Relaxed surfaces of Cs3Hf12N16 (R-3m)

Miller indices refer to the conventional cell with roughly a = 6.5 Å, c = 37.8 Å. A slab's termination, or an adsorbate's site, needn't be the most stable one. Unless it was free, the lattice is the bulk crystal's, which may come from another functional.

A (0001) slab (3 Cs, 12 Hf and 16 N atoms), relaxed in r2SCAN+rVV10 with the first 12 atoms held:
31
Lattice="6.4637 0 0 -3.2318 5.5977 0 0 0 28.8251" pbc="T T F"
N 0 0 13.24
N -1.61 2.802 13.231
N 1.61 2.802 13.231
N 0 5.591 13.231
Hf 0 1.866 14.501
Hf 3.232 1.866 14.501
Hf -1.616 4.665 14.501
Hf 1.616 4.665 14.501
N 1.61 0.93 15.771
N 4.853 0.93 15.771
N 0 3.732 15.762
N 3.232 3.738 15.771
Cs 0 3.732 8.406
Cs 0 0 8.452
N 0 1.871 10.814
N 3.232 1.866 10.83
N -1.612 4.662 10.814
N 1.612 4.662 10.814
Hf 1.627 0.94 11.718
Hf 4.836 0.94 11.718
Hf 3.232 3.719 11.718
Hf 0 3.732 11.819
Hf 0 0 17.194
Hf 3.232 0.002 17.349
Hf 1.618 2.798 17.349
Hf 4.846 2.798 17.349
N 0 1.837 18.16
N 3.232 1.866 18.188
N -1.641 4.679 18.16
N 1.641 4.679 18.16
Cs 0 0 20.579

A (10-17) slab (9 Cs, 36 Hf and 48 N atoms), relaxed in r2SCAN+rVV10 with the first 31 atoms held:
93
Lattice="6.4637 0 0 -3.2318 18.1633 0 0 0 27.5855" pbc="T T F"
Hf 1.618 0.272 12.088
Hf 4.846 0.272 12.088
N 0 1.544 12.116
N 3.232 1.582 12.08
N 0 16.716 12.527
N 3.232 16.718 12.516
Cs 0 6.087 12.785
Hf -1.616 15.169 12.785
Hf 1.616 15.169 12.785
N 3.232 13.622 13.044
N 0 13.62 13.055
N 0 10.63 13.455
N 3.232 10.592 13.491
Hf -1.618 11.902 13.482
Hf 1.618 11.902 13.482
Hf 0 2.288 14.036
N 1.618 3.593 14.023
N 4.846 3.593 14.023
Cs 3.232 7.552 13.955
Hf 3.232 2.24 14.081
N 1.621 0.574 14.468
N 4.842 0.574 14.468
Hf 0 17.182 14.73
Hf 3.232 17.182 14.73
N -1.61 15.626 14.993
N 1.61 15.626 14.993
N -1.614 12.607 15.438
N 1.614 12.607 15.438
Hf 3.232 13.912 15.425
Hf 0 13.96 15.379
Cs 0 8.648 15.506
Cs 3.232 0.184 7.46
N 0 15.569 8.227
N 3.232 15.57 8.191
Hf -1.619 14.318 8.477
Hf 1.619 14.318 8.477
N 3.232 12.643 8.683
N 0 12.658 8.701
Hf -1.618 11.133 9.067
Hf 1.618 11.133 9.067
N 0 9.689 9.208
N 3.232 9.743 9.253
N 3.232 6.693 9.384
Cs 0 3.485 9.597
Hf 1.596 7.8 9.606
Hf 4.867 7.8 9.606
N 0 6.574 9.687
Hf 3.232 16.495 10.077
N -1.589 17.714 10.123
N 1.589 17.714 10.123
Hf 0 16.382 10.219
N -1.627 14.71 10.564
N 1.627 14.71 10.564
Hf 0 13.145 10.917
Hf 3.232 13.169 10.907
N -1.615 11.565 11.112
N 1.615 11.565 11.112
Cs 3.232 4.532 11.368
Hf 3.232 9.836 11.53
N 1.622 8.526 11.564
N 4.841 8.526 11.564
Hf 0 9.797 11.571
Hf 1.613 4.366 15.944
Hf 4.851 4.366 15.944
N 0 5.646 15.968
N 3.232 5.605 15.998
N 0 2.6 16.402
N 3.232 2.6 16.404
Hf 1.617 1.011 16.611
Hf 4.846 1.011 16.611
N 3.232 17.614 16.942
Cs 3.232 10.037 17.045
N 0 17.626 16.966
N 0 14.623 17.367
N 3.232 14.615 17.42
Hf -1.614 15.906 17.373
Hf 1.614 15.906 17.373
Hf 3.232 6.339 17.927
N 1.619 7.528 17.942
N 4.845 7.528 17.942
Hf 0 6.332 17.954
Cs 0 11.863 18.107
N 1.608 4.453 18.307
N 4.856 4.453 18.307
Hf 0 3.043 18.448
Hf 3.232 3.03 18.45
N 1.621 1.517 18.844
N 4.842 1.517 18.844
Hf 3.232 18.063 19.008
Hf 0 18.006 19.058
N -1.637 16.754 19.329
N 1.637 16.754 19.329
Cs 3.232 14.59 20.514

A (21-31) slab (15 Cs, 60 Hf and 80 N atoms), relaxed in r2SCAN+rVV10 with the first 65 atoms held:
155
Lattice="13.1618 0 0 -4.7614 16.4251 0 0 0 28.6447" pbc="T T F"
Hf 5.787 3.585 12.211
Cs -3.174 11.798 12.211
Hf 3.407 11.798 12.211
N 2.251 2.561 12.415
N -0.129 10.771 12.417
N 7.533 2.188 12.497
N 5.145 10.394 12.493
Hf 3.659 1.062 12.72
Hf 1.341 9.291 12.714
Hf 9.503 0.846 12.763
Hf 7.121 9.062 12.76
Cs -1.947 8.338 12.905
N 3.245 7.942 12.985
N 0.867 16.147 12.992
N 8.48 7.545 13.064
N 6.15 15.771 13.06
Hf 4.994 6.535 13.267
Hf 2.613 14.747 13.267
N 6.742 5.127 13.55
N 1.508 5.524 13.47
N 4.359 13.348 13.542
N -0.924 13.724 13.475
Cs -1.227 4.731 13.629
Hf 8.647 3.778 13.82
Hf 2.866 4.008 13.774
Hf 6.329 12.008 13.815
Hf 0.484 12.223 13.772
N 4.843 2.676 14.042
N 2.454 10.882 14.037
N 10.117 2.299 14.117
N 7.737 10.509 14.12
Cs 0 1.272 14.324
Hf 6.581 1.272 14.324
Hf 4.2 9.484 14.324
N 3.045 0.245 14.53
N 0.664 8.46 14.527
N 5.946 8.087 14.61
N 3.558 16.293 14.605
Hf 2.071 6.961 14.832
Hf -0.246 15.19 14.827
Hf 7.916 6.745 14.875
Hf 5.534 14.961 14.873
Cs -3.534 14.237 15.018
N 4.041 5.621 15.105
N 1.658 13.841 15.097
N 9.324 5.245 15.172
N 6.893 13.444 15.177
Hf 5.787 4.221 15.38
Hf 3.407 12.434 15.38
N 2.251 3.197 15.587
N -0.079 11.423 15.583
N 7.533 2.822 15.655
Cs -2.815 10.63 15.742
N 5.155 11.026 15.662
Hf 9.503 1.481 15.927
Hf 3.659 1.697 15.884
Hf 7.06 9.677 15.933
Hf 1.279 9.907 15.887
N 5.629 0.355 16.15
N 8.53 8.198 16.23
N 3.256 8.575 16.154
N 6.15 16.408 16.232
Cs -1.587 7.171 16.436
Hf 4.994 7.171 16.436
Hf 2.613 15.383 16.436
Cs -1.848 11.341 7.723
N 1.115 7.206 8.129
Hf 2.444 5.857 8.624
N 4.26 4.492 8.89
N 2.476 1.78 9.202
N 0.094 10.173 9.18
Hf 5.862 3.12 9.289
N 7.535 1.725 9.434
Cs -1.275 5.988 9.408
Hf 1.336 8.655 9.529
Hf 3.834 0.431 9.708
Cs -4.113 14.34 9.683
Hf 9.347 0.306 9.75
N 6.062 15.379 9.835
N 3.354 7.25 9.941
N 0.917 15.475 9.988
N 1.541 4.909 10.145
Hf 5.024 5.85 10.299
N -1.017 12.926 10.331
Hf 2.626 14.172 10.291
N 6.82 4.581 10.366
Hf 2.874 3.275 10.457
Cs -0.168 1.334 10.64
Hf 0.398 11.501 10.609
N 4.252 12.803 10.564
N 4.801 1.977 10.849
Hf 8.506 3.113 10.833
Hf 6.166 11.344 10.814
N 10.069 1.731 10.906
N 7.569 10 10.99
N 2.524 10.133 11.01
Hf 6.55 0.626 11.087
Hf 4.115 8.748 11.23
N 0.678 7.812 11.322
N -1.748 16.014 11.288
N 3.602 15.704 11.426
N 5.878 7.41 11.535
Hf -0.402 14.395 11.531
Hf 5.599 14.402 11.535
Hf 2.011 6.284 11.651
Hf 7.754 6.018 11.876
N 6.935 12.799 11.927
N 1.676 13.213 11.88
N 9.293 4.665 11.997
N 4.044 5.019 11.952
N 1.467 6.107 16.649
N 6.734 5.74 16.68
N -0.889 14.386 16.706
Hf 3.001 4.732 16.767
N 4.332 13.971 16.771
Hf 8.798 4.469 16.991
N 4.89 3.359 17.104
Hf 0.422 12.785 17.143
Hf 6.401 12.789 17.103
N 2.422 11.474 17.224
N 10.112 2.949 17.329
N 7.753 11.169 17.332
Hf 6.683 2.01 17.405
Hf 4.228 10.135 17.578
N 8.255 0.625 17.651
N 3.238 0.787 17.682
N 0.656 9 17.749
Hf 2.276 7.646 17.821
N 5.993 8.785 17.812
Hf -0.14 15.838 17.828
Cs 0.278 1.319 18.083
N 1.761 14.378 18.082
Hf 5.696 15.687 18.072
Hf 7.934 7.508 18.189
N 7.093 14.246 18.222
Hf 5.755 4.912 18.337
N 3.948 6.168 18.28
Hf 3.39 13.009 18.35
N 9.269 5.867 18.495
N 7.421 3.529 18.678
N 5.108 11.706 18.669
N -0.032 11.804 18.842
Hf 1.429 10.434 18.882
Hf 6.968 10.353 18.929
Cs -3.368 13.72 19.004
Hf 9.452 2.076 19.114
N 3.235 9.032 19.207
N 10.826 0.693 19.361
Cs -1.126 4.626 19.436
Hf 4.921 7.633 19.351
N 8.348 9.004 19.447
N 6.528 6.281 19.741
Cs -2.04 9.55 19.874
Hf 8.327 4.902 20.006
N 9.625 3.546 20.528

A (10-11) slab (12 Cs, 48 Hf and 64 N atoms), relaxed in r2SCAN+rVV10 with the first 48 atoms held:
124
Lattice="6.4637 0 0 0 25.5178 0 0 0 27.4551" pbc="T T F"
N 0 7.771 11.69
N 3.232 7.763 11.697
N 0 20.522 11.697
N 3.232 20.53 11.69
Hf 0 3.774 12.285
Hf 3.232 3.839 12.277
Hf 3.232 16.533 12.285
Hf 0 16.598 12.277
Hf 1.618 9.394 12.398
Hf 4.846 9.394 12.398
Hf 1.614 22.152 12.398
Hf 4.85 22.152 12.398
Cs 3.232 0.448 12.779
Cs 0 13.206 12.779
N 1.621 5.396 12.987
N 4.842 5.396 12.987
N 1.61 18.155 12.987
N 4.853 18.155 12.987
N 0 10.385 13.196
N 3.232 10.437 13.19
N 3.232 23.144 13.196
N 0 23.196 13.19
Hf 0 6.789 13.728
Hf 3.232 6.789 13.728
Hf 0 19.548 13.728
Hf 3.232 19.548 13.728
N 3.232 3.14 14.265
N 0 3.193 14.259
N 0 15.899 14.265
N 3.232 15.951 14.259
N 1.621 8.182 14.468
N 4.842 8.182 14.468
N 1.61 20.941 14.468
N 4.853 20.941 14.468
Cs 0 0.371 14.676
Cs 3.232 13.13 14.676
Hf 1.618 4.184 15.057
Hf 4.846 4.184 15.057
Hf 1.614 16.943 15.057
Hf 4.85 16.943 15.057
Hf 3.232 9.738 15.178
Hf 0 9.803 15.171
Hf 0 22.497 15.178
Hf 3.232 22.562 15.171
N 0 5.806 15.765
N 3.232 5.814 15.758
N 0 18.573 15.758
N 3.232 18.565 15.765
Cs 0 14.845 5.959
Cs 3.232 0.925 6.697
N 0 16.389 8.194
Hf 0 18.399 8.244
Hf 3.232 18.866 8.303
N 3.232 15.268 8.615
N 3.232 2.528 8.711
N 0 2.382 8.755
N 1.644 20.083 8.922
N 4.82 20.083 8.922
N 1.608 7.552 9.198
N 4.856 7.552 9.198
Hf 1.593 3.296 9.538
Hf 4.871 3.296 9.538
Hf 1.718 16.207 9.479
Hf 4.745 16.207 9.479
Hf 0 8.813 9.762
Hf 3.232 8.773 9.761
Hf 0 21.463 9.753
Hf 3.232 21.548 9.801
N 0 4.962 10.338
N 3.232 17.706 10.27
N 1.59 22.639 10.338
N 4.874 22.639 10.338
N 3.232 4.99 10.372
N 0 17.868 10.4
N 1.627 10.027 10.478
N 4.837 10.027 10.478
Cs 3.232 12.613 10.517
Cs 0 25.479 10.479
Hf 1.609 6.289 10.725
Hf 4.854 6.289 10.725
Hf 1.632 19.066 10.92
Hf 4.831 19.066 10.92
N 1.598 15.538 11.442
N 4.865 15.538 11.442
N 1.62 2.742 11.549
N 4.844 2.742 11.549
N 1.612 23.594 15.906
N 4.852 23.594 15.906
N 1.634 10.799 16.013
N 4.83 10.799 16.013
Hf 1.599 7.271 16.535
Hf 4.864 7.271 16.535
Hf 1.622 20.047 16.73
Hf 4.841 20.047 16.73
Cs 0 13.723 16.938
Cs 3.232 0.857 16.976
N 1.605 16.31 16.977
N 4.859 16.31 16.977
N 1.642 3.697 17.117
N 4.822 3.697 17.117
N 3.232 8.469 17.056
N 0 21.346 17.083
N 3.232 21.374 17.117
N 0 8.63 17.185
Hf 0 4.789 17.654
Hf 3.232 4.873 17.702
Hf 3.232 17.523 17.693
Hf 0 17.564 17.694
Hf 1.639 23.04 17.918
Hf 4.824 23.04 17.918
Hf 1.513 10.13 17.976
Hf 4.95 10.13 17.976
N 1.624 18.785 18.257
N 4.84 18.785 18.257
N 1.588 6.253 18.533
N 4.876 6.253 18.533
N 0 23.808 18.744
N 3.232 23.954 18.7
N 0 11.068 18.841
Hf 0 7.47 19.153
Hf 3.232 7.938 19.211
N 3.232 9.947 19.261
Cs 0 25.412 20.758
Cs 3.232 11.491 21.497

A (1 0 -1 10) slab (12 Cs, 48 Hf and 64 N atoms), relaxed in r2SCAN+rVV10 with the first 64 atoms held:
124
Lattice="6.4637 0 0 0 22.5271 0 0 0 31.3114" pbc="T T F"
Hf 1.618 7.406 12.543
Hf 4.846 7.406 12.543
N 1.61 0.503 12.753
N 4.853 0.503 12.753
Cs 3.232 14.898 13.125
N 0 5.788 13.261
N 3.232 5.788 13.272
Hf 0 21.456 13.421
Hf 3.232 21.417 13.474
N 1.614 20.134 13.712
N 4.85 20.134 13.712
Hf 1.616 4.309 13.794
Hf 4.848 4.309 13.794
N 1.618 11.011 13.875
N 4.846 11.011 13.875
Hf 0 9.727 14.113
Hf 3.232 9.689 14.166
N 0 2.829 14.315
N 3.232 2.83 14.326
Cs 0 16.246 14.463
N 1.621 8.114 14.835
N 4.842 8.114 14.835
Hf 1.614 1.212 15.044
Hf 4.85 1.212 15.044
N 3.232 22.481 15.237
N 0 22.45 15.279
Hf 0 6.627 15.362
Hf 3.232 6.627 15.362
N 0 13.331 15.445
Cs 3.232 17.891 15.362
N 3.232 13.3 15.487
Hf 1.614 12.042 15.679
Hf 4.85 12.042 15.679
N 1.621 5.14 15.889
N 4.842 5.14 15.889
Cs 0 19.535 16.261
N 0 10.425 16.408
N 3.232 10.424 16.397
Hf 0 3.527 16.61
Hf 3.232 3.565 16.558
N 1.618 2.243 16.849
N 4.846 2.243 16.849
Hf 1.616 8.945 16.93
Hf 4.848 8.945 16.93
N 1.614 15.647 17.011
N 4.85 15.647 17.011
Hf 3.232 14.364 17.25
Hf 0 14.325 17.302
N 0 7.466 17.463
N 3.232 7.466 17.452
Cs 3.232 20.883 17.599
N 1.61 12.75 17.971
N 4.853 12.75 17.971
Hf 1.618 5.848 18.181
Hf 4.846 5.848 18.181
N 0 4.59 18.373
N 3.232 4.559 18.415
Cs 0 0 18.498
Hf 0 11.264 18.498
Hf 3.232 11.264 18.498
N 0 17.937 18.624
N 3.232 17.968 18.581
Hf 1.618 16.679 18.816
Hf 4.846 16.679 18.816
Cs 0 6.138 7.6
Cs 3.232 8.17 9.054
N 0 3.925 9.204
N 3.232 3.943 9.181
Hf 1.624 2.742 9.682
Hf 4.839 2.742 9.682
N 0 1.147 10.179
N 3.232 1.135 10.158
N 1.62 6.367 10.728
N 4.844 6.367 10.728
Hf 1.62 22.238 10.797
Hf 4.844 22.238 10.797
Hf 0 5.082 11.029
Hf 3.232 5.073 10.972
Cs 3.232 11.245 11.078
N 0 20.903 11.208
N 3.232 20.856 11.194
N 1.618 3.494 11.667
N 4.846 3.494 11.667
N 0 17.899 12.031
Hf 1.631 19.038 11.961
Hf 4.833 19.038 11.961
Hf 0 2.032 12.28
Hf 3.232 2.037 12.284
N 3.232 8.689 12.318
Cs 0 12.924 12.333
N 3.232 17.859 12.282
N 0 8.672 12.358
N 1.618 9.781 19.015
N 4.846 9.781 19.015
N 3.232 15.048 19.546
N 0 15.053 19.541
Hf 0 8.193 19.691
Cs 3.232 2.108 19.787
Hf 3.232 8.12 19.81
N 1.59 6.91 19.946
N 4.873 6.91 19.946
Hf 1.62 13.524 20.015
Hf 4.844 13.524 20.015
N 1.622 20.179 20.148
N 4.842 20.179 20.148
Hf 0 19.037 20.364
Hf 3.232 19.011 20.399
N 0 12.074 20.622
N 3.232 12.065 20.63
N 1.625 17.205 21.104
N 4.839 17.205 21.104
Hf 1.621 10.414 21.396
Hf 4.843 10.414 21.396
N 0 9.177 21.525
Hf 0 15.848 21.484
Hf 3.232 15.85 21.493
N 3.232 9.177 21.562
N 1.613 14.421 22.103
N 4.851 14.421 22.103
Hf 0 12.81 22.635
Hf 3.232 12.809 22.63
Cs 0 6.475 22.65
N 1.614 11.648 23.07
N 4.85 11.648 23.07

A (11-26) slab (12 Cs, 48 Hf and 64 N atoms), relaxed in r2SCAN+rVV10 with the first 48 atoms held:
124
Lattice="11.1955 0 0 3.7318 14.1805 0 0 0 27.8764" pbc="T T F"
Cs 11.195 5.185 11.841
Cs 3.732 5.342 11.921
Hf 5.598 12.432 11.921
Hf 11.195 12.432 11.921
Cs 7.464 5.499 12.002
Hf 4.664 9.228 12.098
Hf 10.261 9.23 12.094
N 4.666 2.27 12.165
N 10.264 2.271 12.162
N 7.47 13.562 12.5
N 13.061 13.554 12.496
N 6.534 10.563 12.786
N 12.132 10.568 12.776
N 5.6 7.677 13.117
N 11.195 7.723 13.141
Hf 5.598 0.66 13.154
Hf 11.193 0.718 13.184
Hf 8.397 11.695 13.359
Hf 13.994 11.695 13.359
Hf 13.064 8.492 13.535
N 1.866 1.487 13.578
N 7.462 1.534 13.602
Hf 7.464 8.551 13.564
N 4.662 12.823 13.943
N 10.259 12.828 13.933
N 3.732 9.837 14.223
N 9.323 9.829 14.219
N 2.798 6.939 14.557
N 8.396 6.941 14.554
Hf 6.532 14.161 14.624
Hf 12.13 14.163 14.621
Cs 5.598 3.711 14.717
Cs 9.33 3.869 14.798
Hf 5.598 10.959 14.798
Hf 11.195 10.959 14.798
Cs 1.866 4.026 14.878
N 4.666 0.798 15.039
N 10.264 0.796 15.042
Hf 4.664 7.757 14.971
Hf 10.261 7.755 14.975
N 7.464 12.081 15.372
N 13.068 12.089 15.377
N 6.534 9.095 15.652
N 12.132 9.09 15.662
N 11.197 6.203 15.993
N 5.598 6.25 16.017
Hf 3.732 13.367 16.031
Hf 9.327 13.425 16.061
Cs 13.188 11.756 6.746
N 1.188 1.551 8.415
Cs 4.093 7.084 8.664
N 3.883 12.721 8.717
N 9.501 12.76 8.706
Cs 9.524 7.049 8.812
N 2.885 9.844 8.809
Hf 8.448 2.666 8.92
N 8.473 9.767 8.876
Hf 2.824 2.689 8.991
Hf 5.47 13.938 9.12
N 4.587 3.698 9.239
N 10.089 3.664 9.232
Hf 11.078 13.858 9.201
Hf 10.053 10.791 9.339
Hf 4.522 10.804 9.368
N 3.678 0.89 9.743
N 9.287 0.884 9.7
N 6.505 12.099 10.032
N 12.101 12.155 9.981
Hf 11.175 2.205 10.087
N 5.541 9.187 10.23
N 11.144 9.217 10.212
Hf 5.518 2.282 10.252
Hf 8.297 13.218 10.315
Hf 13.943 13.23 10.358
Hf 7.425 9.924 10.546
Hf 13.037 9.921 10.521
N 7.477 2.945 10.611
N 1.893 3.053 10.722
N 6.519 0.046 11.081
N 0.936 0.081 11.057
N 3.731 11.307 11.335
N 9.322 11.312 11.335
N 2.791 8.436 11.681
N 8.394 8.442 11.716
Hf 2.799 1.503 11.788
Hf 8.434 1.51 11.785
Hf 2.799 10.228 16.194
Hf 8.385 10.257 16.198
Hf 7.464 6.985 16.375
Hf 1.858 7.055 16.391
N 11.201 14.177 16.443
N 1.878 0.009 16.464
N 4.657 11.357 16.799
N 10.262 11.351 16.822
N 3.684 8.381 17.076
N 9.301 8.396 17.089
N 2.757 5.493 17.536
N 8.361 5.476 17.526
Hf 12.15 12.648 17.566
Hf 6.534 12.677 17.631
Hf 5.665 9.417 17.667
Hf 11.197 9.469 17.81
Cs 3.9 2.255 17.889
Hf 10.301 6.234 17.886
Hf 4.708 6.285 17.907
N 14.031 13.407 17.91
N 8.429 13.46 17.924
N 7.441 10.508 18.126
N 13.083 10.496 18.143
N 6.557 7.605 18.434
N 12.222 7.642 18.451
Hf 3.86 11.868 18.792
Hf 2.819 8.825 18.931
Hf 9.516 11.934 18.87
Cs 7.474 1.632 18.967
N 5.667 4.882 18.962
N 11.279 4.913 19.017
Hf 8.442 8.857 18.974
Cs 0.436 1.516 19.076
Hf 1.786 5.828 19.227
Hf 7.37 5.819 19.211
N 11.142 12.893 19.249
N 5.468 12.818 19.293
N 10.048 9.928 19.424
